Relaxed structures from a DFT study of a free-standing 1.76 nm thick (111) film of Rh (Fm-3m); 8 atomic layers

They can include metastable forms, forms that only their symmetry keeps from distorting, and reference structures, such as a clean host or a free molecule. Many lattices were held, and may come from another functional.

A film (8 Rh atoms), relaxed in PBEsol:
8
Lattice="2.6902 0 0 1.3451 2.3298 0 0 0 30.4" pbc="T T F"
Rh 1.345 0.777 7.636
Rh 0 0 9.766
Rh 2.69 1.553 11.925
Rh 1.345 0.777 14.111
Rh 0 0 16.289
Rh 2.69 1.553 18.475
Rh 1.345 0.777 20.634
Rh 0 0 22.764

A film (8 Rh atoms), relaxed in r2SCAN:
8
Lattice="2.6902 0 0 1.3451 2.3298 0 0 0 30.4" pbc="T T F"
Rh 1.345 0.777 7.562
Rh 0 0 9.715
Rh 2.69 1.553 11.892
Rh 1.345 0.777 14.103
Rh 0 0 16.297
Rh 2.69 1.553 18.508
Rh 1.345 0.777 20.685
Rh 0 0 22.838

A film (8 Rh atoms, net moment 1.1 μB), relaxed in r2SCAN:
8
Lattice="2.6902 0 0 1.3451 2.3298 0 0 0 30.4" pbc="T T F"
Rh 1.345 0.777 7.556
Rh 0 0 9.715
Rh 2.69 1.553 11.896
Rh 1.345 0.777 14.103
Rh 0 0 16.297
Rh 2.69 1.553 18.504
Rh 1.345 0.777 20.685
Rh 0 0 22.844
